Relaxed structures from a DFT study of MoCl5 adsorbed on Mo(110) precovered with 3.6 CH3 per nm²

They can include metastable forms and reference structures, such as a clean host or a free molecule. Learned potentials proposed many of the starting structures, and made any amorphous part.

A slab (C4Cl5H12Mo65, net moment 0.6 μB), relaxed in rev-vdW-DF2 with the first 32 atoms held:
86
Lattice="10.9074 0 0 -3.6358 10.2836 0 0 0 25" pbc="T T F"
Mo 0 0 6
Mo 2.727 0 6
Mo 5.454 0 6
Mo 8.181 0 6
Mo -0.909 2.571 6
Mo 1.818 2.571 6
Mo 4.545 2.571 6
Mo 7.272 2.571 6
Mo -1.818 5.142 6
Mo 0.909 5.142 6
Mo 3.636 5.142 6
Mo 6.363 5.142 6
Mo -2.727 7.713 6
Mo 0 7.713 6
Mo 2.727 7.713 6
Mo 5.454 7.713 6
Mo 0.909 1.285 8.226
Mo 3.636 1.285 8.226
Mo 6.363 1.285 8.226
Mo 9.089 1.285 8.226
Mo 0 3.856 8.226
Mo 2.727 3.856 8.226
Mo 5.454 3.856 8.226
Mo 8.181 3.856 8.226
Mo -0.909 6.427 8.226
Mo 1.818 6.427 8.226
Mo 4.545 6.427 8.226
Mo 7.272 6.427 8.226
Mo -1.818 8.998 8.226
Mo 0.909 8.998 8.226
Mo 3.636 8.998 8.226
Mo 6.363 8.998 8.226
Mo 2.734 0.019 10.417
Mo 6.347 5.129 10.417
Mo -2.722 7.709 10.428
Mo 4.563 10.271 10.426
Mo 0.01 0.011 10.467
Mo -0.907 2.564 10.475
Mo 1.803 2.594 10.476
Mo 4.545 2.571 10.462
Mo 7.288 2.558 10.463
Mo 3.609 5.148 10.476
Mo 9.087 5.146 10.497
Mo 0.889 5.156 10.504
Mo -0.005 7.714 10.497
Mo 2.734 7.713 10.475
Mo 5.447 7.699 10.467
Mo 1.835 10.272 10.463
Mo 0.944 1.276 12.634
Mo 3.679 1.318 12.589
Mo 6.402 1.258 12.58
Mo 9.109 1.313 12.646
Mo 5.437 3.805 12.589
Mo 8.169 3.842 12.597
Mo 2.693 3.88 12.611
Mo 4.565 6.397 12.634
Mo 0.919 9.014 12.597
Mo 3.616 8.97 12.646
Mo 6.358 9.002 12.591
Mo 0.004 3.855 12.705
Mo 1.821 6.424 12.705
Mo 7.243 6.39 12.653
Mo -1.792 9.038 12.653
Mo -1.03 6.513 12.778
C 5.21 2.101 14.35
C 9.146 2.953 14.437
C 2.082 8.389 14.436
C 1.665 4.607 14.462
H 4.256 1.687 14.773
H 8.997 1.908 14.818
H 5.282 3.138 14.773
Cl 6.053 6.127 14.845
Mo 7.852 7.945 14.812
H 3.018 8.878 14.818
Cl -1.941 10.247 14.845
H 6.023 1.526 14.864
H 8.28 3.532 14.86
H 2.496 4.019 14.925
H 0.737 4.196 14.913
H 1.744 5.619 14.913
H 1.248 9.013 14.86
H -0.879 3.323 14.987
H 2.027 7.433 14.987
Cl 5.828 9.376 14.952
Cl -1.051 6.528 15.22
Cl 7.763 8.008 17.203

A slab (C4Cl5H12Mo65), relaxed in rev-vdW-DF2 with the first 32 atoms held:
86
Lattice="10.9074 0 0 -3.6358 10.2836 0 0 0 25" pbc="T T F"
Mo 0 0 6
Mo 2.727 0 6
Mo 5.454 0 6
Mo 8.181 0 6
Mo -0.909 2.571 6
Mo 1.818 2.571 6
Mo 4.545 2.571 6
Mo 7.272 2.571 6
Mo -1.818 5.142 6
Mo 0.909 5.142 6
Mo 3.636 5.142 6
Mo 6.363 5.142 6
Mo -2.727 7.713 6
Mo 0 7.713 6
Mo 2.727 7.713 6
Mo 5.454 7.713 6
Mo 0.909 1.285 8.226
Mo 3.636 1.285 8.226
Mo 6.363 1.285 8.226
Mo 9.089 1.285 8.226
Mo 0 3.856 8.226
Mo 2.727 3.856 8.226
Mo 5.454 3.856 8.226
Mo 8.181 3.856 8.226
Mo -0.909 6.427 8.226
Mo 1.818 6.427 8.226
Mo 4.545 6.427 8.226
Mo 7.272 6.427 8.226
Mo -1.818 8.998 8.226
Mo 0.909 8.998 8.226
Mo 3.636 8.998 8.226
Mo 6.363 8.998 8.226
Mo 2.716 0.002 10.432
Mo 1.814 2.575 10.449
Mo 4.537 2.554 10.443
Mo 3.649 5.141 10.447
Mo 6.354 5.114 10.438
Mo 4.578 10.264 10.448
Mo 7.271 2.569 10.485
Mo 9.993 2.568 10.481
Mo 0.897 5.145 10.46
Mo 9.065 5.166 10.465
Mo -2.726 7.72 10.45
Mo -0.014 7.73 10.484
Mo 2.728 7.713 10.452
Mo 5.48 7.699 10.485
Mo -3.622 10.275 10.475
Mo 1.835 10.281 10.462
Mo 6.392 1.247 12.591
Mo 3.708 1.301 12.558
Mo 0.971 1.366 12.618
Mo 0.012 3.884 12.607
Mo 2.661 3.888 12.617
Mo 4.499 6.404 12.573
Mo 1.858 6.468 12.624
Mo 0.934 9.009 12.602
Mo 3.635 8.966 12.627
Mo 9.111 1.314 12.671
Mo 5.424 3.796 12.657
Mo 8.22 3.762 12.671
Mo -0.956 6.448 12.702
Mo 7.286 6.361 12.707
Mo 6.384 9.009 12.714
Mo -1.791 9.073 12.701
C 5.151 1.983 14.376
C 1.247 3.061 14.381
C 2.126 8.161 14.371
Cl 5.677 5.552 14.543
C 8.704 2.693 14.632
H 4.169 1.521 14.694
H 1.213 1.991 14.739
H 2.27 3.433 14.703
H 2.098 7.089 14.728
Mo 8.096 7.464 14.848
H 3.113 8.548 14.755
H 5.926 1.328 14.854
H 8.918 1.608 14.854
H 5.194 2.943 14.927
H 1.359 8.67 14.995
H 7.734 2.874 15.132
H 0.558 3.604 15.055
Cl -0.7 6.193 15.112
Cl -1.415 9.41 15.11
H 9.471 3.252 15.186
Cl 6.146 8.922 15.154
Cl 7.619 6.603 16.997

A slab (C4Cl5H12Mo65), relaxed in rev-vdW-DF2 with the first 32 atoms held:
86
Lattice="10.9074 0 0 -3.6358 10.2836 0 0 0 25" pbc="T T F"
Mo 0 0 6
Mo 2.727 0 6
Mo 5.454 0 6
Mo 8.181 0 6
Mo -0.909 2.571 6
Mo 1.818 2.571 6
Mo 4.545 2.571 6
Mo 7.272 2.571 6
Mo -1.818 5.142 6
Mo 0.909 5.142 6
Mo 3.636 5.142 6
Mo 6.363 5.142 6
Mo -2.727 7.713 6
Mo 0 7.713 6
Mo 2.727 7.713 6
Mo 5.454 7.713 6
Mo 0.909 1.285 8.226
Mo 3.636 1.285 8.226
Mo 6.363 1.285 8.226
Mo 9.089 1.285 8.226
Mo 0 3.856 8.226
Mo 2.727 3.856 8.226
Mo 5.454 3.856 8.226
Mo 8.181 3.856 8.226
Mo -0.909 6.427 8.226
Mo 1.818 6.427 8.226
Mo 4.545 6.427 8.226
Mo 7.272 6.427 8.226
Mo -1.818 8.998 8.226
Mo 0.909 8.998 8.226
Mo 3.636 8.998 8.226
Mo 6.363 8.998 8.226
Mo 2.744 0.007 10.438
Mo 6.344 5.126 10.409
Mo -2.722 7.713 10.429
Mo 4.565 10.266 10.434
Mo 0.021 0.019 10.458
Mo -0.903 2.566 10.474
Mo 1.811 2.591 10.478
Mo 4.544 2.567 10.462
Mo 7.285 2.56 10.463
Mo 3.615 5.148 10.463
Mo 9.082 5.141 10.495
Mo 0.885 5.159 10.487
Mo -0.027 7.712 10.473
Mo 2.725 7.73 10.464
Mo 5.441 7.714 10.474
Mo 1.842 10.265 10.481
Mo 0.951 1.276 12.647
Mo 6.414 1.28 12.577
Mo 9.123 1.326 12.628
Mo 3.665 1.352 12.601
Mo 5.439 3.819 12.594
Mo 8.174 3.849 12.603
Mo 2.691 3.867 12.615
Mo 1.765 6.38 12.612
Mo 4.501 6.424 12.598
Mo 7.232 6.385 12.639
Mo 0.965 8.997 12.635
Mo 6.378 9.024 12.568
Mo -0.002 3.838 12.705
Mo -1.773 9.048 12.66
Mo -1.047 6.533 12.777
Mo 3.584 8.986 12.773
C 5.2 2.133 14.342
C 9.212 2.97 14.423
C 1.673 4.77 14.421
H 1.776 5.85 14.738
C 2.249 8.998 14.652
H 4.253 1.682 14.752
H 9.067 1.923 14.803
H 5.231 3.163 14.781
Cl 5.884 6.032 14.756
Mo 7.725 7.882 14.777
H 1.121 8.967 14.775
H 6.025 1.589 14.863
H 8.363 3.556 14.871
H 2.51 4.251 14.948
H 0.748 4.441 14.934
Cl 5.612 9.256 14.881
Cl -2.045 10.13 14.886
H -0.793 3.327 14.957
Cl -1.091 6.596 15.22
H 2.597 8.095 15.181
H 2.546 9.873 15.247
Cl 7.509 7.834 17.156

A slab (C4Cl5H12Mo65), relaxed in rev-vdW-DF2 with the first 32 atoms held:
86
Lattice="10.9074 0 0 -3.6358 10.2836 0 0 0 25" pbc="T T F"
Mo 0 0 6
Mo 2.727 0 6
Mo 5.454 0 6
Mo 8.181 0 6
Mo -0.909 2.571 6
Mo 1.818 2.571 6
Mo 4.545 2.571 6
Mo 7.272 2.571 6
Mo -1.818 5.142 6
Mo 0.909 5.142 6
Mo 3.636 5.142 6
Mo 6.363 5.142 6
Mo -2.727 7.713 6
Mo 0 7.713 6
Mo 2.727 7.713 6
Mo 5.454 7.713 6
Mo 0.909 1.285 8.226
Mo 3.636 1.285 8.226
Mo 6.363 1.285 8.226
Mo 9.089 1.285 8.226
Mo 0 3.856 8.226
Mo 2.727 3.856 8.226
Mo 5.454 3.856 8.226
Mo 8.181 3.856 8.226
Mo -0.909 6.427 8.226
Mo 1.818 6.427 8.226
Mo 4.545 6.427 8.226
Mo 7.272 6.427 8.226
Mo -1.818 8.998 8.226
Mo 0.909 8.998 8.226
Mo 3.636 8.998 8.226
Mo 6.363 8.998 8.226
Mo -2.721 7.704 10.416
Mo 0.006 7.719 10.44
Mo 2.725 7.71 10.45
Mo 0.001 0.02 10.458
Mo 5.482 0.009 10.459
Mo 8.191 0 10.471
Mo 1.806 2.564 10.456
Mo 4.546 2.559 10.456
Mo 7.251 2.584 10.513
Mo 9.983 2.598 10.47
Mo 0.915 5.144 10.458
Mo 3.638 5.103 10.453
Mo 6.358 5.122 10.498
Mo 9.077 5.146 10.473
Mo 5.463 7.72 10.467
Mo -0.896 10.28 10.466
Mo 3.646 1.19 12.589
Mo 6.323 1.237 12.625
Mo 9.107 1.208 12.63
Mo 0.866 1.294 12.631
Mo 0.039 3.802 12.64
Mo 2.681 3.902 12.615
Mo 1.792 6.415 12.612
Mo 4.501 6.44 12.588
Mo -0.881 6.53 12.575
Mo 0.94 8.933 12.636
Mo 6.39 8.974 12.602
Mo -1.811 9.066 12.566
Mo 7.339 6.448 12.687
Mo 3.629 9.032 12.693
Mo 5.461 3.856 12.756
Mo 8.294 3.921 12.811
C 2.101 0.445 14.349
C 7.591 0.479 14.385
C 0.561 7.263 14.369
C -1.097 3.961 14.638
H 3.074 0.86 14.736
H 8.58 0.952 14.691
H 0.036 4.068 14.713
H -0.476 6.946 14.687
H 0.655 8.325 14.748
Mo 5.707 5.683 14.771
Cl 3.872 7.343 14.835
Cl 7.096 7.779 14.824
H -1.586 9.694 14.775
H 1.308 1.019 14.896
H 6.815 1.052 14.94
Cl 6.878 3.544 14.876
Cl 3.823 3.932 14.867
H 3.979 9.784 14.903
H 1.242 6.678 15.021
H 9.592 3.073 15.248
H -1.47 4.852 15.168
Cl 5.668 5.72 17.168

A slab (C4Cl5H12Mo65), relaxed in rev-vdW-DF2 with the first 32 atoms held:
86
Lattice="10.9074 0 0 -3.6358 10.2836 0 0 0 25" pbc="T T F"
Mo 0 0 6
Mo 2.727 0 6
Mo 5.454 0 6
Mo 8.181 0 6
Mo -0.909 2.571 6
Mo 1.818 2.571 6
Mo 4.545 2.571 6
Mo 7.272 2.571 6
Mo -1.818 5.142 6
Mo 0.909 5.142 6
Mo 3.636 5.142 6
Mo 6.363 5.142 6
Mo -2.727 7.713 6
Mo 0 7.713 6
Mo 2.727 7.713 6
Mo 5.454 7.713 6
Mo 0.909 1.285 8.226
Mo 3.636 1.285 8.226
Mo 6.363 1.285 8.226
Mo 9.089 1.285 8.226
Mo 0 3.856 8.226
Mo 2.727 3.856 8.226
Mo 5.454 3.856 8.226
Mo 8.181 3.856 8.226
Mo -0.909 6.427 8.226
Mo 1.818 6.427 8.226
Mo 4.545 6.427 8.226
Mo 7.272 6.427 8.226
Mo -1.818 8.998 8.226
Mo 0.909 8.998 8.226
Mo 3.636 8.998 8.226
Mo 6.363 8.998 8.226
Mo 2.734 0.018 10.405
Mo 6.349 5.13 10.408
Mo 3.627 5.152 10.444
Mo -2.715 7.705 10.429
Mo 0.002 0.024 10.477
Mo 1.798 2.607 10.482
Mo 4.534 2.581 10.469
Mo 7.286 2.555 10.467
Mo 9.988 2.574 10.476
Mo -1.809 5.133 10.493
Mo 0.89 5.142 10.489
Mo -0.003 7.713 10.476
Mo 2.729 7.704 10.469
Mo 5.439 7.71 10.479
Mo 1.838 10.269 10.469
Mo 4.559 10.267 10.452
Mo 0.932 1.272 12.614
Mo 3.689 1.302 12.589
Mo 6.368 1.272 12.603
Mo 5.405 3.805 12.586
Mo 8.155 3.817 12.586
Mo 2.65 3.893 12.644
Mo 4.569 6.387 12.626
Mo 7.254 6.357 12.62
Mo 1.878 6.493 12.615
Mo -1.756 9.043 12.621
Mo 0.922 9.033 12.605
Mo 6.434 8.953 12.594
Mo 9.064 1.294 12.712
Mo -0.989 6.486 12.75
Mo 3.638 9.027 12.716
Mo 0.048 3.846 12.781
C 5.174 2.123 14.36
C 9.169 3.056 14.438
C 2.015 8.139 14.396
Cl 5.271 9.731 14.625
C 1.454 3.781 14.664
H 1.903 7.066 14.734
Mo 7.846 7.931 14.712
H 4.213 1.712 14.771
H 5.237 3.166 14.771
H 8.292 3.657 14.81
H 2.58 3.912 14.753
Cl 6.002 6.177 14.824
Cl -2.039 10.258 14.827
H 5.977 1.554 14.894
H -0.857 3.558 14.89
H 2.907 8.502 14.944
H 1.141 8.663 14.868
H 9.1 2.082 14.965
H 1.257 2.85 15.218
H 1.069 4.635 15.248
Cl -1.066 6.539 15.207
Cl 7.394 8.24 17.019
